Relaxed structures: AuPd on amorphous Al2O3

The learned potential PET-MAD made the oxide and the electrode by melting and quenching. DFT then relaxed the atoms toward forces of 0.1 eV/Å.

A periodic stack of oxide and electrode (Al58Au39O87Pd38), relaxed in r2SCAN:
222
Lattice="10.5 0 0 0 10.5 0 0 0 28.5193" pbc="T T T"
O 8.943 2.372 0.162
O 0.872 6.653 0.314
O 6.484 6.671 0.392
O 8.912 8.28 0.357
Al 1.649 3.011 0.46
O 9.096 5.775 0.533
Al 8.504 10.094 0.491
O 4.413 10.172 0.495
Al 4.766 1.309 0.73
O 3.436 2.523 0.694
O 0.225 3.931 1.129
Al 5.186 5.731 1.093
O 1.843 9.417 1.062
Al 7.543 7.7 1.292
O 1.014 1.466 1.431
O 3.583 6.368 1.418
O 7.054 9.325 1.542
Al 0.033 5.607 1.676
Al 9.282 2.289 1.91
O 8.657 0.594 2
O 5.914 1.374 2.073
O 7.923 3.407 2.493
O 5.882 4.988 2.489
Al 7.014 0.047 2.786
Al 2.085 9.475 2.772
O 1.227 6.188 2.886
O 7.5 6.976 2.909
Al 2.912 6.487 3.02
Al 7.771 5.124 3.074
Al 1.069 1.262 3.209
Al 6.535 2.554 3.215
O 9.509 5.475 3.294
O 2.764 0.487 3.428
O 10.278 2.464 3.404
O 0.485 10.013 3.477
O 2.83 8.135 3.688
O 3.446 5.14 4.003
O 6.185 9.39 4.086
O 7.292 1.244 4.181
O 5.219 3.128 4.229
Al 5.267 4.922 4.162
Al 6.728 7.703 4.302
Al 0.239 6.124 4.37
O 7.147 4.749 4.726
O 5.366 6.648 4.755
Al 0.121 3.04 5.03
O 1.486 1.935 5.067
Al 0.175 9.467 5.119
Al 2.706 0.714 5.213
O 0.532 7.69 5.174
O 0.899 4.682 5.287
Al 2.502 8.182 5.523
Al 2.693 4.87 5.622
Al 5.429 10.009 5.617
O 4.368 0.953 5.746
O 7.772 7.748 5.719
Al 7.923 1.255 5.834
O 1.813 9.795 5.82
Al 4.991 2.63 5.926
O 9.105 2.716 5.87
O 9.3 10.262 5.876
O 4.261 8.743 6.038
Al 7.795 3.928 6.169
O 2.947 6.566 6.177
O 3.847 3.848 6.376
Al 4.679 7.052 6.378
O 6.677 2.574 6.471
O 6.883 10.37 6.567
Al 8.186 9.185 6.748
O 8.302 5.121 7.276
Al 7.681 6.721 7.316
O 5.948 6.693 7.441
O 8.515 8.092 8.042
Au 2.347 0.088 8.902
Pd 7.573 3.953 9.219
Pd 4.808 7.141 9.198
Pd 10.104 0.554 9.294
Au 2.088 7.727 9.341
Au 4.596 4.387 9.538
Au 7.354 1.087 9.622
Pd 9.864 8.197 9.744
Au 4.396 1.628 9.925
Pd 1.88 4.96 9.954
Au 6.841 8.816 10.232
Au 9.671 5.395 10.267
Pd 1.561 2.229 10.445
Pd 4.023 9.291 10.697
Au 6.707 5.995 10.796
Pd 9.346 2.626 10.859
Au 1.159 9.72 11.196
Au 6.34 3.098 11.409
Au 3.671 6.465 11.428
Pd 8.906 10.221 11.527
Pd 0.915 6.926 11.756
Pd 3.428 3.602 11.9
Au 5.971 0.264 12.021
Au 8.638 7.425 12.106
Pd 0.642 4.098 12.271
Au 3.137 0.798 12.431
Pd 8.383 4.605 12.624
Pd 5.677 7.954 12.655
Pd 0.357 1.319 12.813
Pd 2.859 8.489 13.123
Au 8.108 1.778 13.207
Au 5.426 5.145 13.23
Au 0.031 8.925 13.555
Au 2.471 5.602 13.73
Au 5.094 2.292 13.839
Au 7.71 9.421 13.902
Pd 10.212 6.077 14.085
Au 2.196 2.797 14.273
Pd 4.784 9.956 14.423
Pd 7.435 6.6 14.455
Pd 9.963 3.314 14.618
Pd 1.965 10.493 14.827
Au 7.196 3.808 14.988
Pd 4.465 7.128 15.002
Pd 9.685 0.501 15.167
Au 1.653 7.618 15.489
Pd 6.872 0.974 15.553
Au 4.143 4.332 15.696
Pd 9.324 8.036 15.877
Pd 1.275 4.775 16.096
Au 3.858 1.457 16.232
Au 6.468 8.564 16.206
Pd 9.036 5.274 16.402
Pd 0.992 1.988 16.61
Pd 6.261 5.798 16.729
Pd 3.608 9.146 16.785
Pd 8.767 2.481 16.918
Au 0.734 9.685 17.144
Pd 5.998 2.924 17.247
Pd 3.164 6.283 17.427
Au 8.47 10.137 17.488
Pd 5.718 0.137 17.797
Au 0.401 6.665 17.937
Au 2.703 3.54 18.164
Au 8.118 7.208 18.291
Pd 10.482 3.956 18.399
Au 5.299 7.641 18.632
Au 2.474 0.747 18.686
Pd 7.795 4.482 18.74
Au 5.015 4.877 18.93
Au 10.276 1.254 19.041
Au 2.344 8.316 19.127
Au 7.576 1.76 19.297
Au 4.751 2.104 19.521
Pd 10.093 8.826 19.453
Pd 7.231 9.49 19.782
Au 4.474 9.835 20.026
Al 6.704 5.343 20.869
O 2.315 5.965 21.152
O 9.944 7.453 21.201
O 8.106 4.519 21.466
O 5.191 4.546 21.61
O 6.91 6.905 21.666
O 6.429 1.91 21.819
Al 0.919 6.728 21.825
Al 3.692 5.424 22.027
O 7.513 9.232 21.977
Al 8.501 7.759 22.128
Al 6.869 0.329 22.455
Al 9.276 4.332 22.641
Al 5.838 8.102 22.603
Al 5.798 3.242 22.763
O 0.265 5.232 22.809
O 4.279 7.018 22.767
O 5.274 9.864 22.917
O 1.473 7.768 23.18
O 3.018 4.355 23.387
O 9.16 7.481 23.813
O 7.732 0.701 23.867
O 4.785 2.152 23.892
O 9.204 3.268 23.903
O 6.202 4.409 24.003
Al 4.473 0.31 24.143
Al 1.409 4.792 24.125
Al 2.998 7.246 24.085
O 6.561 7.582 24.151
O 2.795 0.849 24.518
Al 3.117 2.774 24.509
Al 8.43 1.986 24.706
Al 5.934 5.966 24.661
Al 0.279 7.584 24.685
O 1.43 3.227 24.921
O 1.606 6.299 25.035
O 3.355 8.781 25.045
O 4.317 6.403 25.277
Al 8.064 7.584 25.282
O 0.503 9.339 25.261
Al 2.117 10.018 25.471
O 5.364 0.4 25.68
O 9.787 1.348 25.699
Al 5.49 2.176 25.834
O 7.223 2.405 25.949
O 8.117 9.298 25.886
O 7.124 6.173 26.036
O 3.98 3.099 26.058
Al 0.325 2.733 26.214
Al 9.662 10.142 26.172
O 9.71 7.253 26.256
Al 4.33 7.821 26.276
Al 6.581 9.933 26.577
O 10.081 4.164 26.775
O 5.711 8.514 26.912
O 2.244 10.186 27.208
O 1.229 2.029 27.555
Al 6.671 5.516 27.555
O 3.221 7.621 27.649
O 7.372 0.409 27.84
Al 7.376 2.271 27.763
Al 3.999 3.531 27.782
O 5.509 2.246 27.85
O 10.017 10.278 27.922
O 7.486 4.086 27.96
O 4.997 4.983 28.02
Al 9.862 7.079 27.99
O 2.459 4.479 28.118
Al 9.262 4.108 28.271
Al 1.073 0.414 28.445
Al 2.502 6.197 28.42
Al 3.149 9.249 28.404

A periodic stack of oxide and electrode (Al58Au39O87Pd38), relaxed in r2SCAN:
222
Lattice="10.5 0 0 0 10.5 0 0 0 28.1605" pbc="T T T"
O 10.218 1.173 0.028
O 7.171 2.285 0.243
O 2.768 1.968 0.39
O 2.424 9.997 0.478
O 7.009 7.394 0.625
Al 2.383 8.129 0.671
O 4.328 8.116 0.812
Al 8.597 1.407 0.964
Al 7.148 3.887 1.023
O 0.815 3.346 1.111
Al 0.389 10.127 1.125
O 5.231 3.688 1.161
Al 1.859 4.793 1.279
O 2.464 6.531 1.552
O 0.831 8.44 1.742
Al 2.927 0.732 1.792
O 8.584 3.112 1.87
O 0.193 5.443 2.026
O 9.344 0.338 2.224
Al 10.111 3.794 2.274
O 7.17 5.285 2.368
Al 7.416 7.09 2.355
O 1.312 0.598 2.501
Al 4.744 8.409 2.495
Al 4.391 3.49 2.704
Al 0.259 7.07 2.697
O 2.916 4.445 2.777
O 3.922 9.883 2.921
O 3.921 1.814 3.007
O 6.438 8.484 3.046
O 9.017 7.347 3.112
Al 2.877 6.157 3.211
Al 10.412 1.004 3.485
O 4.347 7.005 3.57
O 10.345 2.803 3.756
O 1.45 6.721 4.04
O 5.384 4.043 4.061
Al 7.158 4.692 4.088
Al 4.369 0.553 4.176
O 6.137 0.496 4.599
O 9.019 5.161 4.649
Al 6.636 9.281 4.69
O 6.903 6.371 4.789
O 7.671 3.122 4.893
Al 8.699 6.94 4.897
O 10.116 0.288 5.065
Al 9.422 3.532 5.102
Al 5.215 6.822 5.163
O 8.124 8.708 5.335
O 5.265 8.545 5.612
Al 6.792 1.814 5.731
Al 4.53 3.975 5.658
O 3.655 0.271 5.812
O 2.981 3.158 5.758
O 10.193 7.533 5.774
Al 1.337 6.792 5.865
Al 9.723 9.234 5.926
O 4.521 5.608 6.12
O 2.523 7.999 6.274
O 5.275 2.487 6.372
O 10.299 2.804 6.444
O 1.225 5.184 6.499
Al 3.793 9.091 6.58
O 7.983 1.163 6.749
Al 1.482 3.498 6.747
Al 9.719 1.127 6.781
Al 3.602 1.761 6.852
O 10.105 10.028 7.414
O 2.024 2.002 7.635
Au 4.589 9.167 8.979
Au 7.268 1.051 9.422
Au 4.604 1.355 9.39
Au 4.009 6.517 9.35
Au 7.733 3.773 9.509
Pd 6.612 6.262 9.471
Au 1.958 9.262 9.541
Au 1.343 6.601 9.615
Au 9.165 6.723 9.604
Au 9.751 9.448 9.588
Pd 1.986 1.435 9.687
Au 9.857 1.674 9.739
Au 2.441 4.101 9.657
Pd 7.137 8.841 9.683
Pd 5.087 3.963 9.793
Pd 10.303 4.292 9.767
Pd 6.274 2.352 11.734
Pd 5.567 7.532 11.71
Pd 3.003 7.816 11.702
Au 5.899 10.208 11.695
Pd 3.282 10.414 11.748
Pd 8.54 0.059 11.838
Au 0.283 8.089 11.784
Pd 0.683 0.287 11.858
Pd 3.637 2.507 11.86
Au 6.791 5.038 11.879
Au 3.68 5.178 11.881
Pd 8.846 2.81 12.002
Au 1.01 3.083 11.995
Pd 8.168 7.78 11.998
Pd 9.602 5.429 12.141
Au 1.551 6.257 13.441
Pd 4.889 1.086 13.98
Au 2.219 1.178 14.025
Au 5.331 3.741 14.011
Au 4.455 8.908 13.967
Pd 1.792 8.997 13.973
Pd 7.513 1.377 14.055
Pd 10.111 1.613 14.12
Au 7.144 9.218 14.078
Pd 9.779 9.515 14.053
Pd 2.653 3.819 14.214
Pd 7.968 4.025 14.246
Au 6.822 6.519 14.213
Pd 4.156 6.264 14.253
Pd 0.042 4.196 14.398
Au 9.592 6.861 14.472
Au 2.013 6.255 16.241
Pd 5.699 10.073 16.237
Pd 3.555 1.673 16.334
Pd 6.31 2.331 16.262
Au 8.612 10.488 16.313
Pd 0.907 0.617 16.369
Au 2.929 9.146 16.389
Au 9.125 2.745 16.46
Au 4.238 4.49 16.472
Pd 5.122 7.293 16.459
Au 7.904 7.764 16.526
Pd 0.187 8.457 16.54
Pd 1.343 3.403 16.572
Pd 6.978 5.061 16.56
Pd 9.822 5.384 16.747
Au 7.005 0.566 18.502
Au 4.179 10.416 18.523
Au 9.892 1.047 18.638
Au 4.854 2.715 18.608
Pd 2.105 1.858 18.686
Au 7.607 3.376 18.715
Au 3.402 7.421 18.663
Au 2.603 4.659 18.76
Au 0.623 6.774 18.783
Au 6.183 8.26 18.763
Pd 9.033 8.786 18.834
Pd 1.484 9.548 18.827
Pd 5.458 5.432 18.868
Au 8.282 6.09 18.897
Pd 10.4 3.839 19.005
Al 3.521 0.639 20.941
O 4.885 1.941 21.023
O 8.038 8.596 21.113
O 2.254 9.916 21.061
O 7.78 1.014 21.209
O 10.328 3.462 21.312
O 4.948 4.597 21.395
O 10.21 0.761 21.633
O 2.524 2.099 21.57
Al 9.154 2.185 21.635
O 4.925 10.126 21.739
Al 6.117 0.996 21.839
Al 8.847 10.004 21.788
Al 3.972 3.233 21.881
O 5.789 7.31 22.136
Al 1.318 3.231 22.202
Al 7.616 7.334 22.229
Al 0.96 10.139 22.159
O 7.545 5.476 22.511
Al 5.735 5.585 22.501
O 10.278 8.893 22.518
O 2.518 4.488 22.552
Al 4.902 8.703 22.754
O 8.618 2.735 23.284
O 6.326 1.553 23.454
O 8.455 10.288 23.511
O 4.232 3.036 23.712
Al 8.383 4.455 23.716
O 3.484 8.608 23.812
O 1.421 0.039 23.877
O 8.132 7.645 23.876
O 0.971 2.82 23.971
Al 3.491 4.591 24.026
Al 9.456 8.831 24.142
O 5.032 5.512 24.177
O 5.896 9.1 24.16
Al 7.966 1.291 24.328
O 9.828 4.997 24.606
Al 2.048 9.075 24.691
Al 0.762 1.322 24.902
Al 5.29 2.086 24.858
Al 0.79 4.187 25.073
O 0.516 8.262 25.052
O 7.494 4.461 25.276
O 2.338 5.061 25.312
Al 7.078 8.356 25.259
Al 4.565 9.55 25.284
O 4.221 0.778 25.354
O 9.605 1.019 25.457
O 6.869 1.475 25.747
Al 5.847 5.178 25.807
O 8.612 9.06 25.828
O 6.841 6.813 26.243
O 2.959 9.388 26.174
O 4.998 3.562 26.287
Al 9.05 4.681 26.343
O 1.724 1.483 26.373
O 0.08 3.676 26.639
O 5.727 9.043 26.591
Al 0.243 7.778 26.738
Al 2.913 5.79 26.874
O 4.601 6.253 26.865
O 9.577 6.457 26.939
Al 9.276 10.389 26.873
Al 3.165 0.519 27.047
O 1.836 7.157 27.326
Al 6.526 1.003 27.393
Al 7.965 6.585 27.582
Al 5.465 7.657 27.646
O 10.428 9.246 27.666
O 4.809 1.154 27.781
Al 0.996 2.407 27.788
O 7.891 4.842 27.829
Al 4.244 3.013 27.916
O 7.911 0.055 27.992
O 2.839 4.427 27.963

A periodic stack of oxide and electrode (Al58Au39O87Pd38), relaxed in r2SCAN:
222
Lattice="10.5 0 0 0 10.5 0 0 0 28.6602" pbc="T T T"
O 8.334 8.832 0.073
O 6.104 0.528 0.344
O 0.607 1.241 0.293
O 8.285 2.43 0.537
O 5.766 7.889 0.498
Al 6.483 6.316 0.586
Al 9.453 7.591 0.706
Al 6.67 9.35 0.721
Al 9.807 1.948 1.232
Al 2.137 1.839 1.28
Al 3.439 6.432 1.316
O 5.011 5.441 1.376
Al 1.991 9.127 1.441
O 8.061 6.71 1.557
O 0.467 8.07 1.691
Al 7.11 1.391 1.753
O 3.119 3.166 2.01
O 2.284 0.255 2.219
O 6.013 2.636 2.247
Al 4.793 3.821 2.316
O 3.212 8.041 2.252
O 0.607 2.539 2.415
O 2.173 5.619 2.372
O 6.939 10.036 2.397
O 8.877 1.271 2.617
Al 1.053 6.854 2.977
Al 8.276 6.412 3.241
O 10.02 6.086 3.345
Al 2.372 3.994 3.453
Al 10.141 1.733 3.757
O 4.13 4.525 3.857
Al 2.308 0.615 3.974
O 7.874 4.851 3.952
Al 6.841 9.339 4.004
Al 3.567 8.172 4.091
O 8.037 7.903 4.186
O 5.433 8.289 4.254
O 2.659 2.285 4.434
O 1.692 7.751 4.351
O 0.598 0.413 4.505
Al 9.887 4.787 4.571
O 1.214 4.689 4.736
O 3.341 9.891 4.689
O 9.764 3.015 4.853
O 6.907 0.016 5.387
Al 4.33 5.198 5.454
O 3.837 6.914 5.46
O 5.364 2.607 5.669
Al 7.431 4.709 5.683
Al 3.667 2.489 5.925
O 8.948 5.768 5.941
Al 5.486 7.542 5.948
Al 8.605 7.536 5.877
O 5.975 5.689 5.951
Al 1.216 7.75 6.088
O 10.037 8.502 6.052
Al 0.197 10.188 6.152
Al 6.705 1.711 6.256
O 3.255 4.171 6.439
O 7.839 3.135 6.473
Al 3.379 9.98 6.521
Al 9.598 2.632 6.647
Al 1.55 4.718 6.556
O 7.125 8.072 6.669
O 1.734 9.351 6.7
O 9.716 0.924 6.781
O 3.2 1.144 6.912
O 4.845 9.054 6.878
O 1.364 6.354 7.026
Al 6.518 9.714 7.114
O 0.378 3.639 7.266
O 6.658 0.812 7.759
Pd 2.105 1.321 8.884
Pd 0.56 3.666 9.505
Au 1.663 6.356 9.74
Au 8.348 3.635 9.778
Pd 3.194 3.725 9.833
Au 4.347 6.194 9.835
Au 9.492 8.76 9.842
Pd 7.173 1.14 9.86
Au 6.998 6.24 9.908
Au 4.216 8.94 9.918
Pd 6.86 8.959 9.912
Au 10.029 1.077 9.953
Au 4.451 1.217 10.075
Au 1.553 9.395 10.14
Pd 5.757 3.702 10.263
Au 9.649 6.01 10.538
Pd 1.908 2.007 11.416
Au 9.972 3.344 11.976
Pd 2.018 4.67 12.044
Au 8.581 10.383 12.011
Au 2.757 7.354 12.076
Pd 8.042 7.734 12.104
Au 5.864 10.397 12.124
Pd 5.42 7.69 12.164
Pd 3.205 10.163 12.182
Au 7.231 2.4 12.337
Pd 7.618 5.059 12.321
Pd 0.18 8.002 12.258
Au 4.817 5.073 12.42
Pd 4.432 2.388 12.558
Pd 0.605 0.319 12.847
Au 9.248 6.611 14.242
Au 0.855 2.951 14.252
Pd 1.315 6.006 14.293
Au 2.015 8.815 14.311
Pd 7.259 9.208 14.259
Au 8.903 1.276 14.395
Pd 4.66 9.153 14.411
Au 2.932 1.082 14.464
Au 8.803 3.956 14.543
Au 6.551 6.599 14.536
Au 3.348 3.913 14.591
Pd 6.101 3.914 14.599
Pd 3.896 6.554 14.589
Au 5.92 1.164 14.714
Pd 9.843 9.262 14.659
Au 0.682 7.655 16.479
Au 1.258 10.46 16.462
Au 10.296 5.042 16.604
Pd 8.475 7.826 16.616
Au 7.842 10.455 16.608
Pd 4.203 0.067 16.671
Pd 10.026 2.298 16.719
Pd 7.427 2.608 16.726
Pd 5.925 8.243 16.722
Pd 2.121 2.553 16.767
Au 4.748 2.802 16.783
Pd 2.433 5.328 16.848
Pd 7.612 5.278 16.796
Pd 3.33 7.982 16.786
Au 5.025 5.699 17.114
Au 10.057 9.219 18.519
Pd 6.082 1.057 18.574
Pd 0.895 3.877 18.824
Pd 8.711 1.109 18.922
Pd 0.844 1.218 18.886
Pd 3.464 1.3 18.879
Au 2.202 9.275 18.931
Au 6.164 3.815 18.997
Au 8.796 3.781 18.991
Au 0.96 6.592 19.013
Pd 4.823 9.212 18.988
Au 3.496 4.024 19.088
Au 8.803 6.529 19.056
Au 7.442 9.082 19.104
Pd 3.54 6.786 19.374
Pd 6.193 6.575 19.495
Al 8.403 10.193 21.27
O 10.085 9.305 21.526
O 9.433 1.151 21.634
Al 8.123 2.421 21.604
O 3.002 7.084 21.578
O 6.584 6.377 21.702
O 7.075 0.879 21.757
O 6.775 3.633 21.847
O 3.669 4.221 21.829
O 2.322 10.271 21.836
O 4.516 1.665 21.903
O 1.252 2.092 22.019
O 5.006 9.18 21.979
Al 0.482 0.29 22.066
Al 3.224 8.736 22.144
Al 2.838 1.432 22.327
Al 5.093 3.361 22.267
O 9.143 3.725 22.345
Al 5.577 0.334 22.436
Al 6.275 7.931 22.415
O 7.807 8.855 22.436
Al 7.739 5.149 22.519
Al 2.817 5.573 22.486
O 9.182 6.341 22.588
Al 9.419 8.077 22.559
Al 0.323 3.407 22.78
O 1.114 5.048 22.945
Al 10.434 6.073 23.849
O 0.118 7.844 23.898
O 2.926 8.466 23.892
O 0.601 10.477 23.86
O 2.883 1.56 24.112
O 5.147 3.302 24.062
O 3.534 5.806 24.116
O 5.809 7.786 24.145
O 5.375 0.415 24.18
O 7.347 5.341 24.232
O 0.34 2.835 24.481
Al 1.326 8.911 24.673
Al 1.304 1.256 24.872
Al 4.137 7.379 24.852
Al 4.432 1.886 24.962
Al 4.51 4.633 25.084
Al 6.74 6.62 25.191
O 10.203 5.453 25.479
Al 5.458 9.962 25.716
O 5.204 6.044 25.899
O 3.681 3.352 25.992
Al 0.071 3.719 26.021
O 1.883 10.097 25.977
O 1.737 7.522 26.142
O 8.107 7.237 26.227
O 4.284 8.651 26.181
O 6.989 9.715 26.381
O 4.676 0.893 26.464
O 1.141 1.926 26.57
O 9.055 3.86 26.945
Al 8.919 5.748 26.899
Al 8.426 8.989 26.898
O 9.936 9.836 26.869
Al 2.725 8.747 26.988
Al 2.487 2.995 27.176
O 1.414 4.435 27.161
Al 0.83 0.204 27.437
Al 1.348 6.26 27.377
O 6.027 3.003 27.68
Al 5.077 1.622 28.012
Al 7.611 3.539 27.967
O 7.452 5.35 28.095
O 10.139 6.548 28.054
O 2.04 9.559 28.408
O 3.249 2.009 28.45
O 2.658 6.79 28.454

A periodic stack of oxide and electrode (Al58Au39O87Pd38), relaxed in r2SCAN:
222
Lattice="10.5 0 0 0 10.5 0 0 0 27.7688" pbc="T T T"
O 7.715 2.924 0.061
O 8.709 5.463 0.072
O 8.064 0.201 0.413
Al 4.668 4.937 0.353
O 5.05 3.142 0.625
Al 7.517 6.719 0.647
O 5.718 6.287 0.671
O 2.979 5.157 0.896
O 4.371 0.406 0.959
O 3.61 8.229 0.992
Al 1.961 7.245 1.133
Al 2.69 9.846 1.216
Al 0.656 1.813 1.277
O 0.46 6.048 1.282
Al 6.652 2.992 1.497
O 6.886 8.301 1.541
O 1.542 3.268 1.65
Al 5.163 7.821 1.846
O 1.266 8.817 1.781
O 1.99 0.834 1.978
Al 8.331 0.536 2.221
O 6.678 1.359 2.238
O 9.788 1.623 2.315
O 8.232 6.44 2.329
Al 5.169 0.508 2.537
Al 1.974 4.853 2.463
O 6.616 4.266 2.632
O 9.163 9.491 2.557
Al 9.924 6.001 2.737
O 2.425 6.559 2.778
Al 8.093 8.171 2.901
O 5.101 9.333 3.033
Al 2.582 2.206 3.077
O 3.159 3.884 3.442
O 5.068 6.805 3.392
Al 0.409 8.908 3.405
O 4.152 1.436 3.63
O 0.467 4.911 3.673
Al 6.372 5.579 3.751
O 9.83 7.455 3.827
Al 10.131 1.262 4.04
O 8.367 1.039 4.175
Al 3.207 7.141 4.247
O 1.259 2.003 4.299
O 1.954 8.49 4.354
O 7.305 8.134 4.516
Al 5.629 8.837 4.689
O 0.05 10.155 4.674
Al 3.829 4.304 5.034
O 7.79 5.585 4.98
O 5.519 4.732 5.125
O 2.709 5.688 5.316
Al 4.622 1.391 5.432
Al 0.979 5.088 5.391
Al 8.801 7.075 5.351
O 5.857 10.473 5.362
O 4.119 8.251 5.476
Al 7.373 0.97 5.618
Al 7.099 3.93 5.657
O 6.224 2.335 5.762
Al 2.61 9.268 5.795
O 3.535 2.82 5.919
O 3.06 0.455 5.976
Al 1.926 1.97 6
O 8.645 3.208 6.043
O 10.372 6.218 6.134
O 0.994 3.616 6.4
Al 10.048 10.04 6.414
O 9.265 8.358 6.552
O 0.397 1.222 6.749
O 8.478 0.368 6.836
O 1.205 8.978 6.92
Al 9.999 2.806 7.011
Al 0.172 7.509 7.336
Pd 8.19 0.84 8.932
Au 5.584 0.907 8.905
Au 2.941 0.96 9.05
Au 3.944 4.702 8.981
Pd 0.311 1.005 9.086
Pd 1.418 3.619 9.094
Au 6.406 6.115 9.057
Au 6.483 8.851 9.138
Pd 6.425 3.449 9.157
Au 9.165 3.384 9.242
Au 9.182 6.104 9.167
Au 1.511 6.291 9.169
Pd 9.221 8.781 9.196
Pd 1.556 9.005 9.195
Au 5.056 7.593 11.191
Pd 7.76 2.079 11.317
Au 5.135 2.342 11.344
Au 2.491 2.431 11.338
Pd 7.706 7.402 11.337
Pd 4.949 10.203 11.31
Pd 10.371 2.176 11.441
Au 7.878 4.744 11.381
Pd 0.045 4.784 11.366
Pd 5.244 4.973 11.356
Pd 2.638 5.069 11.4
Au 10.368 7.425 11.43
Pd 2.476 7.681 11.41
Pd 7.584 10.01 11.426
Au 10.223 10.064 11.401
Pd 2.347 10.268 11.488
Pd 3.907 6.441 13.518
Pd 8.87 0.684 13.632
Au 6.251 0.883 13.58
Pd 3.638 1.256 13.615
Pd 6.646 3.512 13.571
Pd 1.459 3.603 13.597
Pd 4.057 3.846 13.563
Pd 9.182 5.97 13.593
Pd 1.297 6.2 13.56
Au 6.529 6.154 13.603
Pd 8.878 8.582 13.622
Pd 6.271 8.771 13.593
Au 1.001 0.966 13.674
Au 9.295 3.319 13.665
Pd 0.991 8.804 13.669
Au 3.633 9.082 13.652
Pd 5.361 4.947 15.789
Pd 4.927 7.796 15.813
Pd 4.326 0.07 15.934
Pd 3.248 2.967 15.914
Au 8.142 4.571 15.9
Au 2.732 5.764 15.89
Au 10.484 6.834 15.915
Au 7.713 7.363 15.864
Pd 7.175 10.091 15.904
Au 6.151 2.256 15.955
Au 0.459 4.011 16.03
Au 9.96 9.548 16.003
Au 9.196 1.718 16.104
Pd 2.267 8.575 16.065
Au 1.652 0.762 16.273
Au 6.08 6.429 17.99
Au 5.478 9.482 18.107
Au 4.546 1.846 18.215
Pd 3.948 4.569 18.178
Pd 8.959 6.026 18.166
Au 1.815 2.687 18.342
Au 6.716 3.778 18.257
Au 1.267 5.484 18.323
Au 3.41 7.397 18.276
Pd 0.637 8.213 18.284
Au 8.386 8.833 18.285
Au 7.482 1.053 18.361
Au 9.514 3.275 18.382
Pd 10.339 0.5 18.462
Pd 2.778 10.197 18.501
Au 6.463 8.022 20.093
O 9.214 5.897 20.28
O 10.457 0.381 20.676
O 2.83 0.245 20.767
Al 10.145 7.118 21.138
Al 1.31 9.897 21.131
O 7.732 1.555 21.169
O 1.183 8.101 21.169
Al 8.928 4.539 21.323
Al 9.4 1.441 21.533
O 10.075 3.172 21.549
Al 3.461 1.579 21.682
O 4.877 2.707 21.656
O 7.252 4.205 21.692
O 0.785 5.754 21.908
Al 6.615 2.576 21.965
O 2.499 3.067 22.075
O 6.263 7.125 22.111
O 9.079 8.085 22.087
Al 1.019 3.979 22.261
Al 2.055 6.987 22.428
O 3.348 5.674 22.541
O 3.528 8.111 22.631
Al 4.038 4.018 22.675
O 8.949 5.4 22.933
Al 7.571 8.227 22.899
O 1.486 10.139 22.944
Al 7.17 5.629 22.964
Al 4.707 6.788 23.105
O 3.965 0.702 23.237
O 9.375 0.866 23.292
O 5.549 5.003 23.35
Al 3.153 9.636 23.396
O 6.95 9.711 23.41
O 6.556 1.924 23.713
Al 7.729 0.584 24.039
O 0.682 4.239 23.963
Al 10.314 5.847 24.02
Al 0.349 0.329 24.1
O 1.113 7.184 24.075
O 7.424 7.028 24.22
Al 4.894 1.71 24.388
O 4.205 3.317 24.35
O 4.852 6.725 24.934
O 0.978 1.734 25.018
O 3.104 9.042 25.057
Al 4.99 4.858 25.16
Al 0.221 3.346 25.397
Al 1.477 8.237 25.544
O 0.554 9.79 25.513
O 9.642 5.659 25.608
Al 6.462 7.192 25.702
O 7.978 0.338 25.782
O 9.04 2.964 25.792
O 4.703 0.963 26.008
O 6.603 5.076 25.986
O 5.72 8.966 26.41
Al 4.131 9.709 26.353
Al 1.365 0.773 26.506
O 3.916 4.59 26.546
Al 8.145 4.352 26.577
O 0.845 4.276 26.807
O 7.749 7.76 26.909
Al 8.646 1.544 27.03
O 1.267 7.233 27.014
Al 7.369 9.534 27.015
O 2.58 2.192 27.194
Al 10.444 5.864 27.226
O 2.538 10.102 27.208
O 10.484 1.346 27.492
Al 2.404 3.948 27.456
Al 4.242 1.751 27.577
